Relaxed surfaces of Bi2Mg4O9 (P-3c1)

Miller indices refer to the conventional cell with roughly a = 5.3 Å, c = 14.3 Å. A slab's termination, or an adsorbate's site, needn't be the most stable one. Unless it was free, the lattice is the bulk crystal's, which may come from another functional.

A (11-24) slab (20 Bi, 40 Mg and 90 O atoms), relaxed in PBEsol:
150
Lattice="9.1822 0 0 0 17.7453 0 0 0 25.6038" pbc="T T F"
Bi 0.142 0.669 7.284
O 0.046 16.382 7.712
O 5.882 13.036 7.809
O 2.708 13.608 7.785
Bi 4.574 14.564 7.797
O 3.314 16.284 7.784
O 3.95 10.518 7.877
O 5.953 16.172 7.924
O 1.484 4.015 8.322
Mg 1.621 15.413 8.263
O 4.544 1.235 8.458
Mg 6.207 2.305 8.508
O 7.431 3.908 8.489
Mg 1.747 5.916 8.504
O 3.35 9.453 8.548
O 7.672 0.885 8.584
O 1.652 1.098 8.588
O 4.687 3.693 8.603
Mg 2.999 2.623 8.707
Mg 5.858 11.21 8.659
Mg 2.999 12.001 8.903
O 6.197 6.626 8.955
Mg 7.669 16.527 9.019
Mg 7.796 7.825 9.133
O 6.335 9.366 9.145
O 3.307 6.58 9.239
O 0.004 6.334 9.269
Bi 4.781 7.987 9.445
Bi 4.582 17.177 9.365
O 9.028 9.311 9.471
Bi 9.06 4.006 9.66
Mg 5.968 4.785 9.744
Bi 9.1 12.934 9.681
O 4.569 14.844 9.872
O 7.299 11.855 9.959
O 4.628 11.979 10.032
O 7.767 14.733 10.026
O 1.384 14.728 10.105
O 1.572 11.633 10.15
Mg 6.103 13.58 10.344
O 6.27 2.527 10.538
Mg 1.522 0.727 10.552
Mg 1.375 9.653 10.624
O 6.271 17.229 10.582
O 9.044 17.254 10.593
O 2.881 2.375 10.726
Mg 7.675 1.058 10.799
O 0.12 2.343 10.843
Mg 7.664 10.034 10.836
O 3.049 17.083 10.766
O 1.386 4.932 11.143
O 7.806 4.935 11.206
Mg 3.076 6.141 11.217
O 7.619 7.926 11.255
Mg 3.077 15.006 11.278
O 4.629 4.781 11.42
O 1.697 7.783 11.408
Bi 0.002 6.594 11.511
O 4.507 7.749 11.471
Bi 9.168 15.473 11.607
Bi 4.642 2.559 11.762
O 9.11 13.268 11.868
O 2.844 10.252 12.044
Bi 4.533 11.42 12.013
O 0.091 10.384 12.098
Mg 1.545 3.123 12.214
O 6.136 10.138 12.259
Mg 1.482 11.997 12.339
O 3.19 13.139 12.252
O 5.915 13.109 12.292
Mg 6.101 16.899 12.624
O 1.596 0.993 12.674
Mg 6.136 8.062 12.676
O 7.491 0.79 12.845
O 1.692 15.696 12.759
O 4.438 15.689 12.751
O 4.745 0.797 12.853
Mg 3.046 8.423 12.928
O 7.586 15.493 12.93
Mg 3.081 17.332 12.98
O 3.267 3.377 13.311
Mg 7.7 4.489 13.265
O 3.046 6.347 13.345
O 5.992 3.347 13.352
Mg 7.637 13.362 13.39
O 9.091 6.102 13.506
Bi 4.649 5.066 13.591
O 6.338 6.234 13.56
O 0.072 3.217 13.736
Bi 4.54 13.927 13.842
Bi 0.014 1.013 13.997
O 4.675 8.737 14.133
Bi 9.18 9.891 14.092
O 7.485 8.703 14.196
O 4.553 11.704 14.183
Mg 6.106 1.48 14.326
O 1.564 8.56 14.349
Mg 6.106 10.344 14.387
O 1.376 11.551 14.397
O 7.797 11.553 14.461
Mg 1.518 6.452 14.768
O 9.062 14.142 14.761
Mg 1.507 15.428 14.804
O 6.133 17.148 14.838
O 6.302 14.11 14.878
Mg 7.807 6.833 14.979
O 0.138 16.976 15.011
O 2.912 17.002 15.022
O 2.912 13.959 15.066
Mg 7.66 15.758 15.052
Mg 3.079 2.905 15.26
O 7.798 1.758 15.499
O 7.61 4.853 15.454
O 1.416 1.752 15.578
O 4.554 4.506 15.571
O 1.883 4.63 15.645
O 4.614 1.642 15.732
Bi 0.083 3.551 15.923
Mg 3.215 11.701 15.86
Bi 0.122 12.48 15.944
O 0.154 7.175 16.133
Bi 4.401 8.499 16.159
Bi 4.6 17.054 16.239
O 9.178 10.151 16.335
O 5.875 9.906 16.365
O 2.847 7.12 16.459
Mg 1.386 8.661 16.471
O 2.985 9.86 16.649
Mg 1.514 17.704 16.585
Mg 6.184 4.485 16.701
Mg 3.324 5.275 16.944
Mg 6.183 13.863 16.897
O 4.495 12.793 17.001
O 7.53 15.388 17.016
O 1.51 15.6 17.02
O 5.832 7.033 17.056
Mg 7.435 10.57 17.1
O 1.751 12.578 17.114
Mg 2.975 14.18 17.096
O 4.638 15.251 17.146
Mg 7.562 1.073 17.341
O 7.698 12.47 17.282
O 3.229 0.314 17.68
O 5.232 5.968 17.727
O 5.868 0.202 17.82
Bi 4.608 1.921 17.807
O 6.474 2.877 17.818
O 3.3 3.45 17.795
O 9.136 0.103 17.892
Bi 9.04 15.816 18.32

A (02-23) slab (20 Bi, 40 Mg and 90 O atoms), relaxed in PBEsol:
150
Lattice="5.3013 0 0 -2.6507 31.6167 0 0 0 26.2112" pbc="T T F"
O 1.943 4.643 7.049
Mg 0.145 4.054 7.54
O 0.66 7.609 7.489
Bi 2.562 6.791 7.631
O 4.083 2.6 7.778
O 1.707 10.505 8.009
Mg 0.082 9.44 8.221
O 4.274 5.404 8.286
O 0.814 13.151 8.291
Mg 2.593 12.169 8.568
O 1.723 0.324 8.725
Mg 0.056 1.325 8.738
O 3.728 8.214 8.705
O 1.964 15.965 8.712
Bi 2.816 3.86 8.872
Bi 0.131 15.107 8.937
O 4.204 10.93 9.04
O 0.906 3.112 9.181
O 0.914 18.8 9.244
Mg -0.007 6.82 9.343
O 3.726 13.702 9.445
O 1.888 5.899 9.475
Mg 2.552 17.782 9.454
O 1.854 21.422 9.471
Mg 2.616 9.651 9.692
Mg 0.06 20.475 9.77
O 0.718 24.206 9.755
O -1.07 16.521 9.895
O 0.819 8.682 10.005
Bi 2.542 23.375 10.053
O 1.76 27.047 10.141
Bi 0 12.269 10.156
O 0.842 29.807 10.243
O -1.558 19.234 10.276
O 4.449 1.041 10.449
Mg 0.113 26.059 10.428
Bi 2.569 0.116 10.535
O 1.9 11.545 10.474
Mg 2.592 28.793 10.546
Mg 2.704 15.124 10.578
O -1.06 22.004 10.598
O 3.536 3.883 10.81
O 0.788 14.29 10.787
Mg 0.037 17.995 10.949
O -1.546 24.82 10.904
Mg 0.038 2.908 11.132
O -1.066 27.585 11.096
O 4.483 6.669 11.235
O 1.846 17.011 11.24
O -1.626 30.365 11.328
Mg 2.625 5.77 11.406
Bi 2.654 20.6 11.378
O 3.395 9.453 11.63
O 1.564 1.571 11.678
O 0.751 19.886 11.709
Mg -0.02 23.438 11.691
Mg 2.637 26.34 11.843
Bi -0.029 8.648 11.87
O 1.907 22.628 11.94
O 1.083 4.416 12.009
O -0.823 12.26 12.052
Bi 0.009 29.053 12.094
O 0.832 25.338 12.231
Mg 5.255 0.246 12.303
Mg 2.653 11.309 12.336
O 1.548 7.212 12.471
O 3.478 15.03 12.479
O 1.879 28.244 12.493
Mg 2.652 3.066 12.608
O 0.739 31.052 12.627
Mg 0.03 14.158 12.704
O 4.485 2.194 12.945
O -0.752 17.82 12.882
O 1.061 10.013 12.953
Bi -0.019 5.787 13.089
Bi 2.67 17.021 13.122
O 3.403 4.989 13.329
O 1.589 12.795 13.258
O 3.467 20.615 13.267
Mg 2.621 8.651 13.507
Mg -0.001 19.742 13.604
O -0.739 23.373 13.585
O 4.474 7.778 13.732
O 1.103 15.596 13.741
O -1.879 26.181 13.718
Mg -0.002 11.499 13.875
Mg 2.697 22.563 13.908
O -0.832 29.088 13.98
Bi -0.009 25.372 14.117
O 3.474 10.548 14.159
O 1.568 18.392 14.203
O 0.744 0.181 14.271
Bi 2.679 14.161 14.341
Mg 2.665 28.085 14.369
O 1.9 2.922 14.503
O 1.086 21.237 14.533
Mg 0.02 30.987 14.52
O -0.744 13.355 14.582
Bi -0.003 2.208 14.833
Mg 0.025 17.039 14.805
O 1.626 24.06 14.884
O 0.805 5.798 14.972
O 3.469 16.139 14.977
Mg 2.612 19.901 15.08
O 1.066 26.84 15.115
Mg 2.613 4.814 15.263
O 1.546 29.605 15.307
O 1.863 8.518 15.425
O -0.885 18.926 15.401
O 3.71 0.804 15.614
Mg -0.053 7.685 15.633
O 0.751 11.263 15.737
Bi 0.082 22.692 15.676
Mg 2.709 25.632 15.666
O -1.798 21.768 15.762
Mg -0.113 28.366 15.783
O 4.208 3.574 15.935
O -0.842 24.619 15.968
Bi 2.65 10.539 16.055
O -1.76 27.378 16.07
O 1.832 14.127 16.206
Bi -2.542 31.05 16.158
O 3.721 6.287 16.316
Mg 2.591 2.334 16.441
Mg 0.035 13.158 16.519
O -0.718 30.219 16.456
O 0.797 1.386 16.74
O 0.762 16.91 16.736
Mg 0.099 5.027 16.757
O 4.226 9.106 16.766
Mg 2.658 15.989 16.868
O 1.736 4.009 16.967
O 1.744 19.696 17.031
O 3.748 11.879 17.171
Bi 2.519 7.701 17.274
Bi -0.166 18.948 17.339
O 0.687 6.843 17.499
O -1.077 14.594 17.506
Mg 2.595 21.483 17.473
O 0.928 22.484 17.487
Mg 0.057 10.639 17.643
O 1.836 9.657 17.92
O 3.678 17.405 17.925
Mg 2.569 13.368 17.991
O 0.944 12.303 18.202
O -1.433 20.208 18.433
Bi 0.088 16.017 18.58
O 1.991 15.199 18.722
Mg 2.505 18.754 18.671
O 0.707 18.165 19.162

A (02-21) slab (20 Bi, 40 Mg and 90 O atoms), relaxed in PBEsol:
150
Lattice="5.3013 0 0 -2.6507 28.8269 0 0 0 27.3985" pbc="T T F"
O 4.085 1.929 7.342
O 1.959 4.097 7.269
Mg 0.151 3.394 7.54
O -0.932 28.313 7.626
Mg 0.053 0.446 7.904
O 0.674 25.794 8.284
O -1.443 23.62 8.392
Bi 2.568 5.923 8.476
O 0.665 6.715 8.507
Mg 2.479 25.079 8.548
O 4.274 4.438 8.662
O 0.943 21.132 8.698
O 0.899 2.018 8.848
Bi 2.824 2.782 8.786
Mg 2.591 22.129 8.96
Bi -0.096 27.612 9.314
O 1.798 28.485 9.439
O -0.699 18.66 9.452
O 1.406 16.502 9.626
Mg 2.799 17.95 9.728
O -1.688 26.147 9.683
Mg 0.123 8.267 9.762
O 1.81 9.232 9.799
Bi -0.184 24.514 9.808
O 3.776 6.942 9.868
O -0.984 14.084 9.944
O 1.723 23.713 9.862
O 1.904 4.539 9.965
Mg 0.01 5.437 10.117
Mg 2.666 15.053 10.249
Bi 0.092 20.5 10.407
O -1.802 21.373 10.512
O 3.546 2.262 10.64
Mg 0.05 1.277 10.682
Mg 2.603 10.756 10.782
O 0.827 11.738 10.806
O 1.676 19.049 10.834
O -1.084 28.685 10.822
O 4.255 9.423 10.947
O 0.705 26.307 10.921
Bi 0.156 17.437 11.029
Mg 2.561 27.253 11.042
O 3.546 16.646 11.123
O 0.869 7.006 11.24
Mg 2.674 8.044 11.249
Bi -0.116 13.484 11.655
Mg 2.586 23.012 11.703
O -0.923 24.022 11.659
Mg 2.66 3.894 11.794
O 1.767 14.357 11.833
O 4.521 4.778 11.878
O 1.074 21.616 11.877
O 1.105 2.43 11.975
O 3.657 11.948 12.054
O -0.688 19.239 12.087
O 4.473 0.07 12.171
Mg 2.645 0.981 12.193
Mg 2.746 20.163 12.162
O 1.887 9.599 12.444
Bi 0.017 10.49 12.369
Mg -0.035 25.7 12.745
O -1.896 26.604 12.818
O 0.879 16.955 12.888
O 1.522 24.243 12.926
Bi 0.031 6.514 13.048
O 3.442 7.317 13.043
Mg 2.686 16.015 13
O 1.597 4.952 13.237
O -1.129 14.547 13.153
O -1.843 21.857 13.228
Mg -0.024 22.771 13.178
O 3.431 2.598 13.384
Bi 0.014 3.426 13.42
Mg 2.572 13.098 13.434
O 0.692 12.231 13.452
O 1.959 19.521 13.946
O 1.87 0.327 14.014
Mg 0.079 18.654 13.964
Bi 2.637 28.325 13.978
Mg 2.675 8.98 14.221
O -0.808 9.894 14.171
O -1.522 17.205 14.246
O 1.054 26.8 14.162
Mg -0.035 15.736 14.398
O -0.791 24.435 14.355
Bi 2.62 25.238 14.351
O 1.128 7.509 14.472
O 1.771 14.796 14.511
O 4.547 5.148 14.581
Mg 2.686 6.052 14.653
Bi 2.634 21.261 15.03
O 0.764 22.153 14.954
Mg 2.657 1.944 15.206
O 0.828 2.854 15.228
Mg -0.095 11.589 15.236
O 3.339 12.513 15.311
O -1.006 19.804 15.344
O 4.197 0.495 15.423
O 1.577 10.135 15.522
O -1.871 26.974 15.521
O 0.884 17.395 15.566
Mg -0.01 27.857 15.604
O 3.573 7.73 15.739
Mg 0.065 8.74 15.696
Bi 2.767 18.268 15.744
Mg -0.023 23.708 16.15
O 1.781 24.746 16.159
O -0.895 15.106 16.275
Mg 0.09 4.499 16.356
Bi 2.494 14.314 16.37
O 1.945 5.445 16.477
O -1.604 22.328 16.451
O 3.735 3.067 16.576
O 0.975 12.703 16.565
O 1.823 20.014 16.592
Mg 0.048 20.996 16.616
Mg -0.05 1.648 16.717
O 1.755 0.662 16.759
O -0.848 10.379 16.887
Bi 2.559 11.252 16.992
Mg -0.016 16.698 17.149
Mg 2.641 26.315 17.282
O 0.747 27.213 17.433
O 0.927 8.039 17.536
O 3.634 17.667 17.455
O -1.125 24.81 17.53
Bi 2.835 7.238 17.591
O 0.841 22.52 17.6
Mg 2.528 23.484 17.636
O 4.338 5.604 17.715
Mg -0.148 13.802 17.67
O 1.245 15.25 17.773
O 3.349 13.092 17.946
O 0.852 3.267 17.96
Bi 2.746 4.14 18.084
Mg 0.06 9.623 18.439
Bi 2.477 0.142 18.612
O 4.403 0.906 18.551
O 1.708 10.62 18.701
O -1.623 27.314 18.737
Mg 0.172 6.673 18.85
O 1.985 25.036 18.891
Bi 0.083 25.828 18.922
O 4.094 8.131 19.007
O 1.977 5.957 19.114
Mg -0.053 2.479 19.494
O 3.583 3.439 19.772
Mg 2.5 28.358 19.859
O 1.216 0.996 20.056
O 0.692 27.654 20.13

A (01-11) slab (12 Bi, 24 Mg and 54 O atoms), relaxed in PBEsol:
90
Lattice="5.3013 0 0 -2.6507 14.9518 0 0 0 27.9767" pbc="T T F"
O 1.957 4.383 7.204
O 4.086 2.256 7.624
Mg 0.146 3.734 7.59
O 0.672 7.164 7.978
Bi 2.556 6.356 8.109
O -0.896 14.911 8.286
Mg 0.052 0.878 8.432
O 4.26 4.946 8.521
O 1.791 9.893 8.839
Bi 2.819 3.305 8.92
Mg 0.116 8.917 8.961
O 0.885 2.6 9.108
O 3.769 7.621 9.267
O 0.829 12.574 9.45
Mg 2.588 11.551 9.574
O 1.89 5.25 9.795
Mg 0 6.17 9.787
O -1.058 10.273 9.935
O 4.456 0.388 10.088
Bi -0.079 14.426 10.059
Mg 2.656 8.936 10.44
O 0.847 7.909 10.619
O -1.636 12.964 10.623
O 3.539 3.117 10.835
Mg 0.041 2.128 11.046
Bi 0.004 11.549 11.178
O 1.572 0.751 11.401
O 1.876 10.681 11.378
O -0.794 5.796 11.628
Mg 2.651 4.895 11.703
Mg 2.602 14.292 11.825
O 0.723 13.446 11.989
O 1.095 3.485 12.132
O 3.415 8.489 12.32
Bi 0.003 7.693 12.483
Mg 2.645 2.084 12.581
O 4.48 1.185 12.712
O 1.579 6.188 12.919
O -0.834 11.258 13.048
Mg 2.658 10.275 13.21
Bi 0.009 4.717 13.393
O 3.425 3.894 13.485
O 1.083 8.927 13.708
O -1.883 13.981 13.74
Mg -0.012 13.1 13.86
Mg 2.663 7.491 14.117
O -0.767 6.61 14.237
O 1.567 11.663 14.269
O 1.877 1.745 14.492
Bi -0.009 0.922 14.583
Mg -0.008 10.316 14.767
O 3.485 9.333 14.929
O 1.071 14.402 15.057
O 0.821 4.454 15.265
Mg 2.656 3.555 15.395
Bi 2.647 12.898 15.493
O -0.764 12.102 15.657
O 4.206 2.154 15.844
O 1.927 7.145 15.988
Mg 0.049 6.299 16.151
Mg 2.651 0.744 16.274
O -1.857 14.794 16.348
O 3.729 4.888 16.576
O 0.775 9.91 16.599
Bi 2.646 9.042 16.799
Mg -0.041 3.511 16.93
O 1.763 2.522 17.141
O -1.015 7.627 17.354
O 1.803 12.682 17.357
Mg -0.005 11.655 17.537
O 0.845 5.251 17.888
Bi 2.729 6.165 17.918
O -1.593 10.317 18.042
O 3.412 0.389 18.181
Mg 2.65 14.421 18.189
Mg 0.063 9.04 18.402
O 1.822 8.017 18.526
O -1.119 12.97 18.71
O 4.417 3.039 18.869
Mg 2.535 11.674 19.016
Bi 2.483 2.334 19.056
O 0.86 10.698 19.138
O 1.041 0.693 19.455
Mg -0.052 4.761 19.545
O 3.547 5.679 19.691
Bi 0.094 14.235 19.868
O 1.979 13.427 19.999
Mg -0.146 1.905 20.387
O 1.216 3.383 20.352
O 3.345 1.256 20.773

A (01-14) slab (16 Bi, 32 Mg and 72 O atoms), relaxed in PBEsol with the first 44 atoms held:
120
Lattice="5.3013 0 0 0 23.2321 0 0 0 25.2021" pbc="T T F"
Mg 2.651 11.188 10.52
Mg 2.651 22.804 10.52
Mg 0 4.988 11.026
Mg 0 16.604 11.026
O 4.515 10.514 11.116
O 0.787 22.13 11.116
O 1.067 6.749 11.192
O 4.234 18.365 11.192
O 4.541 3.011 11.309
O 0.76 14.627 11.309
Bi 0 8.482 11.514
Bi 0 20.098 11.514
Bi 2.651 2.406 11.86
Bi 2.651 14.022 11.86
O 3.411 7.876 12.066
O 1.891 19.492 12.066
O 1.583 4.138 12.182
O 3.718 15.754 12.182
O 3.437 0.373 12.259
Mg 2.651 5.9 12.348
O 1.864 11.989 12.259
Mg 2.651 17.516 12.348
Mg 0 11.316 12.854
Mg 0 22.932 12.854
O 4.478 5.179 12.988
O 0.823 16.795 12.988
O 1.077 1.45 13.093
O 4.224 13.066 13.093
O 0.823 9.338 13.198
O 4.478 20.954 13.198
Mg 0 3.201 13.332
Mg 0 14.817 13.332
Mg 2.651 8.617 13.838
Mg 2.651 20.233 13.838
O 3.437 2.527 13.928
O 1.864 14.143 13.928
O 3.718 10.378 14.004
O 1.583 21.994 14.004
O 1.891 6.64 14.121
O 3.411 18.257 14.121
Bi 2.651 0.495 14.326
Bi 2.651 12.111 14.326
Bi 0 6.035 14.672
Bi 0 17.651 14.672
O 0.433 9.252 7.281
O 4.869 20.868 7.281
O 4.355 5.657 7.377
O 0.946 17.273 7.377
Mg 5.227 3.904 7.471
Mg 0.075 15.52 7.471
O 0.916 2.275 7.629
O 4.385 13.891 7.629
Mg 0.016 7.37 7.907
Mg 5.285 18.986 7.907
Mg 2.533 1.386 8.319
O 1.884 6.86 8.321
Mg 2.769 13.002 8.319
O 3.417 18.476 8.321
O 3.626 3.142 8.363
O 1.675 14.758 8.363
O 3.44 11.106 8.556
O 1.862 22.722 8.556
Bi 2.763 5.045 8.656
Bi 2.538 16.661 8.656
Bi 5.281 10.337 8.919
Bi 0.02 21.953 8.919
O 4.211 0.488 9.24
O 0.876 4.279 9.234
O 1.09 12.104 9.24
O 4.425 15.895 9.234
Mg 0.007 2.174 9.542
O 4.468 8.295 9.503
Mg 5.295 13.79 9.542
O 0.833 19.911 9.503
Mg 2.621 7.716 10.064
Mg 2.68 19.332 10.064
O 1.805 1.525 10.239
O 3.496 13.141 10.239
O 1.548 9.439 10.252
O 3.753 21.055 10.252
O 3.52 5.703 10.413
O 1.781 17.32 10.413
O 0.772 11.5 14.867
O 4.529 23.116 14.867
O 4.212 7.766 15.038
O 1.09 19.382 15.038
O 0.738 3.955 15.108
Mg 5.29 9.504 15.133
O 4.563 15.572 15.108
Mg 0.011 21.12 15.133
Mg 2.637 3.418 15.604
Mg 2.665 15.034 15.604
O 1.812 8.898 15.768
O 3.489 20.514 15.768
O 1.806 1.347 16.014
O 3.704 5.101 15.974
O 3.495 12.963 16.014
O 1.597 16.717 15.974
Mg 2.656 6.9 16.266
Mg 2.645 18.516 16.266
Mg 5.287 0.542 16.551
Mg 0.014 12.158 16.551
O 0.82 6.147 16.678
O 4.481 17.763 16.678
O 4.555 10.353 16.893
O 0.746 21.969 16.893
O 4.398 2.28 16.971
O 0.904 13.897 16.971
Bi 0.105 4.165 17.185
Bi 5.197 15.781 17.185
Bi 2.713 9.697 17.417
Bi 2.588 21.313 17.417
Mg 2.753 1.605 17.733
O 1.966 3.393 17.725
Mg 2.548 13.221 17.733
O 3.335 15.009 17.725
O 1.784 11.423 17.978
O 3.518 23.039 17.978
O 2.978 7.879 18.117
O 2.323 19.495 18.117
